Relaxed structures from a DFT study of a free-standing (211) film of 5 cation layers cut from antipolar orthorhombic (Pbca) Hf0.5Zr0.5O2; indexed on a 10.0 × 5.2 × 5.1 Å cell, Hf and Zr in alternate planes, with 8 H2O taken up on each face per 90 Å² cell

They can include metastable forms, forms that only their symmetry keeps from distorting, and reference structures, such as a clean host or a free molecule. Many lattices were held, and may come from another functional. Learned potentials proposed many of the starting structures, and made any amorphous part.

A film (32 H, 20 Hf, 96 O and 20 Zr atoms), relaxed in r2SCAN+rVV10:
168
Lattice="7.2856 0 0 0.2476 12.3884 0 0 0 34.8" pbc="T T F"
H 7.011 9.817 7.01
O 7.052 10.1 7.926
H 1.116 11.393 8.444
H 7.346 9.284 8.47
H 5.717 10.73 8.676
H 1.555 4.985 8.752
H 1.738 0.259 9.021
H 5.844 5.725 8.977
H 0.695 7.291 9.047
O 1.897 11.638 8.968
H 4.163 11.149 9.055
H 1.859 2.479 9.303
O 5.158 5.111 9.257
O 0.542 8.159 9.429
O 5.045 10.914 9.383
H 5.978 3.472 9.472
O 1.575 4.388 9.503
H 0.265 3.54 9.588
O 2.123 1.625 9.675
H 3.613 6.16 9.652
H 5.067 8.999 9.676
O 6.748 2.936 9.779
H 3.547 3.66 9.796
H 1.843 8.974 9.928
O 5.099 8.23 10.26
O 3.226 6.32 10.533
O 2.481 9.477 10.51
O 3.978 3.42 10.629
O 6.929 0.108 10.769
O 7.045 5.928 10.939
O 3.511 12.09 11.094
O 7.032 10.041 11.208
Zr 1.527 11.294 11.278
Zr 5.114 5.14 11.384
Zr 6.933 8.006 11.438
Zr 3.078 1.729 11.534
Hf 1.605 5.203 11.523
Hf 5.468 11.474 11.538
Hf 7.041 1.932 11.732
Hf 3.542 8.182 11.733
O 1.366 3.217 11.838
O 5.067 1.181 12.062
O 1.637 7.385 12.137
O 1.395 0.756 12.432
O 5.243 7.03 12.393
O 4.37 9.917 12.446
O 5.995 3.725 12.482
O 3.315 5.034 12.767
O 1.65 10.471 13.179
O 0.633 5.481 13.49
O 6.2 11.644 13.484
O 3.364 2.273 13.635
O 7.04 8.41 13.554
O 6.996 1.886 13.886
O 3.43 8.023 13.851
O 3.525 12.221 14.237
Zr 5.018 1.045 14.314
Zr 1.487 7.232 14.305
Zr 6.89 4.002 14.414
Zr 3.392 10.194 14.384
Hf 1.647 1.193 14.525
Hf 5.396 7.41 14.527
Hf 3.495 4.174 14.603
Hf 7.305 10.319 14.592
O 5.213 5.384 14.682
O 1.532 3.28 15.025
O 5.38 9.534 15.096
O 5.152 2.939 15.306
O 1.736 9.174 15.35
O 0.83 12.08 15.402
O 2.502 5.885 15.456
O 7.095 7.088 15.709
O 5.17 0.224 16.174
O 2.475 1.399 16.436
O 4.405 7.628 16.421
O 3.52 10.564 16.514
O 7.137 4.411 16.562
O 3.49 4.047 16.833
O 7.191 10.174 16.761
O 7.054 1.958 17.142
Zr 1.515 3.19 17.234
Zr 5.253 9.398 17.258
Hf 5.414 3.338 17.424
Zr 3.369 6.147 17.376
Zr 7.163 12.316 17.362
Hf 1.871 9.549 17.455
Hf 3.538 0.067 17.566
Hf 7.27 6.286 17.577
O 1.684 7.523 17.646
O 5.304 5.426 17.957
O 1.859 11.674 18.055
O 4.356 1.843 18.346
O 1.632 5.069 18.267
O 5.506 11.307 18.323
O 6.276 8.025 18.375
O 3.572 9.208 18.651
O 1.648 2.351 19.101
O 6.243 3.543 19.347
O 0.89 9.778 19.37
O 7.041 0.302 19.485
O 3.621 6.545 19.525
O 3.673 12.313 19.715
O 7.26 6.191 19.783
O 3.521 4.1 20.094
Zr 5.286 5.321 20.191
Zr 1.737 11.531 20.227
Zr 3.397 2.072 20.274
Zr 7.135 8.291 20.292
Hf 1.896 5.475 20.394
Hf 5.633 11.68 20.449
Hf 7.31 2.223 20.483
Hf 3.762 8.424 20.523
O 5.458 9.658 20.561
O 1.79 7.57 20.921
O 5.38 1.455 20.971
O 5.409 7.22 21.212
O 1.747 1.067 21.261
O 0.799 3.997 21.281
O 2.802 10.16 21.329
O 7.348 11.343 21.638
O 5.382 4.52 22.044
O 2.733 5.681 22.325
O 4.631 11.954 22.341
O 3.52 2.461 22.412
O 7.356 8.692 22.416
O 7.207 2.049 22.65
O 3.724 8.265 22.771
Zr 5.271 1.35 23.11
O 7.32 6.238 23.089
Zr 1.727 7.512 23.112
Zr 7.153 4.19 23.264
Hf 5.696 7.71 23.307
Zr 3.568 10.392 23.276
Hf 1.864 1.468 23.364
Hf 3.722 4.308 23.417
Hf 7.487 10.559 23.531
O 1.956 11.826 23.589
O 5.516 9.744 23.73
O 1.782 3.557 23.891
O 1.833 9.365 24.064
O 5.508 3.213 24.16
O 4.736 6.03 24.287
O 6.542 12.35 24.286
O 3.64 1.232 24.568
H 6.952 0.464 24.85
H 4.085 6.31 24.953
H 3.668 0.44 25.122
O 2.037 6.633 25.053
O 6.641 7.888 25.194
O 0.92 1.357 25.328
H 7.371 7.29 25.386
O 7.324 4.845 25.504
H 0.829 5.454 25.484
O 3.986 10.939 25.484
H 4.478 3.429 25.613
H 6.545 5.409 25.637
H 0.623 2.201 25.683
O 3.659 3.971 25.708
H 2.248 7.29 25.726
H 2.927 3.34 25.774
H 6.991 9.26 25.763
O 7.114 10.275 25.821
H 4.891 10.792 25.801
H 3.33 11.182 26.186
H 1.405 0.25 26.314
H 0.608 10.512 26.35
O 1.956 11.843 26.882
H 1.962 12.154 27.79

A film (32 H, 20 Hf, 96 O and 20 Zr atoms), relaxed in r2SCAN+rVV10:
168
Lattice="7.2856 0 0 0.2476 12.3884 0 0 0 33.9" pbc="T T F"
O 7.172 10.238 7.02
H 7.38 9.372 7.447
H 6.351 10.533 7.516
H 0.849 11.067 7.552
H 1.529 4.942 7.809
H 2.43 11.053 7.849
H 5.792 5.71 8.023
O 1.658 11.594 8.052
H 1.777 0.913 8.175
H 0.757 7.257 8.175
H 4.421 11.299 8.178
H 1.811 2.561 8.266
O 5.132 5.091 8.351
O 5.183 10.849 8.548
O 2.174 1.712 8.594
H 5.948 3.416 8.56
O 1.56 4.356 8.569
O 0.566 8.114 8.562
H 0.225 3.551 8.703
H 3.591 6.156 8.731
H 5.073 9.115 8.819
O 6.731 2.919 8.89
H 3.583 3.645 8.853
H 1.792 8.957 9.039
O 5.088 8.288 9.353
O 3.215 6.315 9.616
O 2.452 9.498 9.58
O 3.968 3.383 9.701
O 6.934 0.14 9.881
O 7.028 5.9 10.041
O 3.459 12.163 10.098
O 7.038 10.043 10.355
Zr 1.489 11.297 10.393
Zr 5.099 5.135 10.47
Zr 6.911 8.005 10.501
Hf 5.433 11.465 10.541
Hf 1.595 5.204 10.604
Zr 3.082 1.742 10.684
Hf 3.531 8.204 10.801
Hf 7.01 1.936 10.867
O 1.364 3.193 10.872
O 5.038 1.167 11.161
O 1.633 7.376 11.224
O 1.392 0.769 11.534
O 5.219 7.024 11.471
O 4.321 9.959 11.521
O 5.974 3.719 11.586
O 3.303 4.996 11.845
O 1.635 10.478 12.287
O 0.639 5.455 12.574
O 7.027 8.393 12.64
O 6.195 11.646 12.577
O 3.352 2.258 12.728
O 3.421 8.029 12.926
O 6.985 1.886 12.995
O 3.507 12.216 13.333
Zr 5.012 1.005 13.415
Zr 1.476 7.229 13.382
Zr 6.875 4.003 13.52
Zr 3.376 10.185 13.475
Hf 1.631 1.179 13.638
Hf 5.383 7.405 13.607
Hf 3.484 4.167 13.697
Hf 7.28 10.315 13.669
O 5.199 5.377 13.771
O 1.524 3.27 14.119
O 5.363 9.522 14.18
O 5.133 2.926 14.399
O 1.722 9.159 14.439
O 2.499 5.881 14.536
O 0.814 12.071 14.504
O 7.083 7.066 14.79
O 5.153 0.206 15.275
O 2.465 1.389 15.535
O 4.394 7.618 15.507
O 3.504 10.556 15.605
O 7.122 4.399 15.656
O 7.172 10.164 15.848
O 3.474 4.039 15.925
O 7.041 1.945 16.231
Zr 1.502 3.181 16.329
Zr 5.237 9.388 16.344
Hf 5.397 3.324 16.515
Zr 3.357 6.139 16.462
Hf 1.852 9.538 16.54
Zr 7.148 12.303 16.459
Hf 3.522 0.052 16.665
Hf 7.255 6.278 16.665
O 1.669 7.513 16.735
O 5.29 5.415 17.046
O 1.843 11.662 17.148
O 4.342 1.831 17.439
O 1.618 5.061 17.355
O 5.49 11.293 17.419
O 6.26 8.014 17.463
O 3.555 9.196 17.738
O 1.633 2.34 18.192
O 6.229 3.532 18.436
O 0.873 9.767 18.458
O 7.025 0.292 18.578
O 3.607 6.533 18.613
O 3.656 12.301 18.809
O 7.245 6.18 18.873
O 3.506 4.088 19.182
Zr 5.273 5.309 19.279
Zr 1.719 11.518 19.319
Zr 3.381 2.062 19.366
Zr 7.121 8.279 19.38
Hf 1.882 5.464 19.481
Hf 5.617 11.668 19.542
Hf 7.294 2.212 19.574
Hf 3.747 8.412 19.609
O 5.442 9.646 19.653
O 1.776 7.559 20.007
O 5.363 1.443 20.062
O 5.395 7.208 20.3
O 1.731 1.056 20.351
O 0.785 3.986 20.37
O 2.786 10.148 20.417
O 7.332 11.331 20.728
O 5.367 4.507 21.132
O 2.719 5.67 21.412
O 4.615 11.942 21.432
O 3.504 2.45 21.502
O 7.342 8.681 21.503
O 7.191 2.038 21.74
O 3.709 8.253 21.858
Zr 5.254 1.338 22.201
O 7.305 6.226 22.175
Zr 1.712 7.501 22.198
Zr 7.138 4.178 22.352
Hf 5.682 7.699 22.393
Zr 3.552 10.379 22.364
Hf 1.848 1.456 22.454
Hf 3.707 4.297 22.505
Hf 7.472 10.546 22.622
O 1.94 11.814 22.677
O 5.501 9.732 22.818
O 1.767 3.546 22.98
O 5.492 3.202 23.249
O 1.818 9.352 23.152
O 4.721 6.02 23.374
O 6.526 12.338 23.375
O 3.623 1.221 23.659
H 6.937 0.452 23.939
H 4.07 6.301 24.04
O 2.021 6.622 24.141
H 3.651 0.429 24.211
O 6.629 7.877 24.28
O 0.904 1.344 24.416
H 7.361 7.28 24.471
O 7.307 4.835 24.59
H 0.812 5.443 24.569
O 3.971 10.927 24.571
H 4.461 3.419 24.704
H 6.528 5.4 24.72
H 0.606 2.188 24.772
O 3.643 3.963 24.798
H 2.233 7.277 24.814
H 2.91 3.334 24.864
H 6.977 9.248 24.852
O 7.1 10.263 24.91
H 4.876 10.78 24.888
H 3.316 11.17 25.274
H 1.392 0.237 25.404
H 0.593 10.499 25.44
O 1.944 11.831 25.972
H 1.953 12.143 26.88

A film (32 H, 20 Hf, 96 O and 20 Zr atoms), relaxed in r2SCAN+rVV10:
168
Lattice="7.2856 0 0 0.2476 12.3884 0 0 0 33.8" pbc="T T F"
O 7.064 10.252 7
H 0.506 10.878 7.297
H 7.325 9.394 7.427
H 1.56 4.954 7.741
H 6.035 10.669 7.729
H 2.452 11.128 7.778
H 5.827 5.709 7.941
H 4.54 11.465 7.974
H 1.811 2.397 8.142
H 0.727 7.283 8.052
O 1.7 11.658 8.06
H 1.847 0.703 8.179
O 5.164 5.089 8.258
O 5.196 10.91 8.405
O 2.205 1.608 8.546
H 6 3.428 8.465
O 1.597 4.359 8.494
O 0.563 8.135 8.463
H 0.285 3.55 8.615
H 3.608 6.154 8.644
H 5.053 9.012 8.662
O 6.778 2.926 8.801
H 3.55 3.642 8.791
H 1.83 8.958 8.935
O 5.102 8.251 9.26
O 3.239 6.306 9.534
O 2.485 9.48 9.493
O 3.994 3.378 9.612
O 6.925 0.14 9.799
O 7.054 5.905 9.949
O 3.533 12.137 10.064
Zr 1.513 11.304 10.248
O 7.045 10.045 10.254
Zr 5.124 5.133 10.375
Zr 6.941 8.002 10.421
Hf 1.618 5.198 10.518
Hf 5.471 11.472 10.53
Zr 3.112 1.736 10.596
Hf 3.548 8.191 10.724
Hf 7.039 1.94 10.774
O 1.396 3.191 10.795
O 5.071 1.182 11.104
O 1.651 7.373 11.136
O 1.414 0.759 11.432
O 5.246 7.024 11.383
O 4.364 9.93 11.443
O 6.005 3.724 11.495
O 3.328 5.002 11.761
O 1.668 10.464 12.189
O 0.66 5.455 12.49
O 6.212 11.643 12.5
O 3.37 2.262 12.648
O 7.053 8.391 12.554
O 3.442 8.018 12.846
O 7.011 1.885 12.908
O 3.536 12.217 13.247
Zr 5.032 1.023 13.34
Zr 1.498 7.223 13.3
Zr 6.898 4.003 13.433
Zr 3.392 10.185 13.382
Hf 1.655 1.178 13.545
Hf 5.406 7.406 13.522
Hf 3.504 4.171 13.613
Hf 7.319 10.308 13.585
O 5.222 5.378 13.686
O 1.545 3.27 14.036
O 5.393 9.521 14.095
O 5.157 2.93 14.316
O 1.746 9.155 14.358
O 0.841 12.068 14.415
O 2.518 5.878 14.457
O 7.107 7.066 14.707
O 5.18 0.208 15.193
O 2.488 1.386 15.447
O 4.419 7.616 15.424
O 3.529 10.554 15.519
O 7.145 4.398 15.572
O 3.499 4.039 15.843
O 7.202 10.164 15.764
O 7.064 1.945 16.15
Zr 1.525 3.179 16.244
Zr 5.265 9.388 16.256
Hf 5.422 3.326 16.435
Zr 3.381 6.138 16.381
Zr 7.175 12.302 16.376
Hf 1.881 9.537 16.458
Hf 3.548 0.051 16.581
Hf 7.279 6.278 16.582
O 1.694 7.512 16.652
O 5.315 5.415 16.965
O 1.87 11.661 17.065
O 1.641 5.059 17.272
O 5.516 11.292 17.335
O 4.366 1.831 17.355
O 6.287 8.015 17.379
O 3.583 9.195 17.655
O 1.659 2.339 18.109
O 6.254 3.531 18.355
O 0.901 9.766 18.377
O 7.052 0.29 18.495
O 3.632 6.532 18.531
O 3.684 12.3 18.727
O 7.27 6.18 18.789
O 3.532 4.087 19.1
Zr 5.297 5.309 19.198
Zr 1.748 11.517 19.237
Zr 3.408 2.061 19.284
Zr 7.146 8.278 19.297
Hf 1.906 5.464 19.399
Hf 7.321 2.211 19.492
Hf 3.773 8.412 19.527
Hf 5.644 11.667 19.46
O 5.469 9.645 19.571
O 1.802 7.558 19.926
O 5.39 1.442 19.98
O 5.421 7.208 20.218
O 1.758 1.055 20.269
O 0.811 3.985 20.288
O 2.814 10.147 20.336
O 7.36 11.33 20.647
O 5.394 4.507 21.051
O 2.746 5.669 21.33
O 3.531 2.449 21.422
O 7.37 8.68 21.421
O 4.644 11.941 21.351
O 7.219 2.037 21.658
O 3.738 8.252 21.777
Zr 5.282 1.338 22.119
O 7.333 6.225 22.094
Zr 1.741 7.5 22.116
Zr 7.166 4.178 22.271
Hf 5.71 7.697 22.311
Zr 3.582 10.378 22.283
Hf 1.875 1.455 22.373
Hf 3.734 4.297 22.424
Hf 0.215 10.545 22.54
O 1.969 11.813 22.596
O 5.53 9.731 22.738
O 1.794 3.545 22.899
O 1.847 9.351 23.071
O 5.521 3.201 23.169
O 4.749 6.019 23.293
O 6.554 12.337 23.294
O 3.652 1.22 23.577
H 6.964 0.45 23.858
H 4.094 6.301 23.955
H 3.68 0.428 24.13
O 2.054 6.62 24.057
O 6.659 7.875 24.197
O 0.932 1.344 24.336
H 7.39 7.278 24.388
O 7.336 4.835 24.51
H 0.842 5.442 24.489
O 4 10.924 24.491
H 4.493 3.421 24.619
H 6.558 5.402 24.64
H 0.634 2.188 24.691
O 3.673 3.961 24.715
H 2.263 7.277 24.73
H 2.942 3.328 24.783
H 7.009 9.246 24.77
O 7.131 10.261 24.828
H 4.905 10.779 24.807
H 3.345 11.169 25.194
H 1.421 0.238 25.323
H 0.625 10.498 25.357
O 1.975 11.833 25.892
H 1.983 12.145 26.8
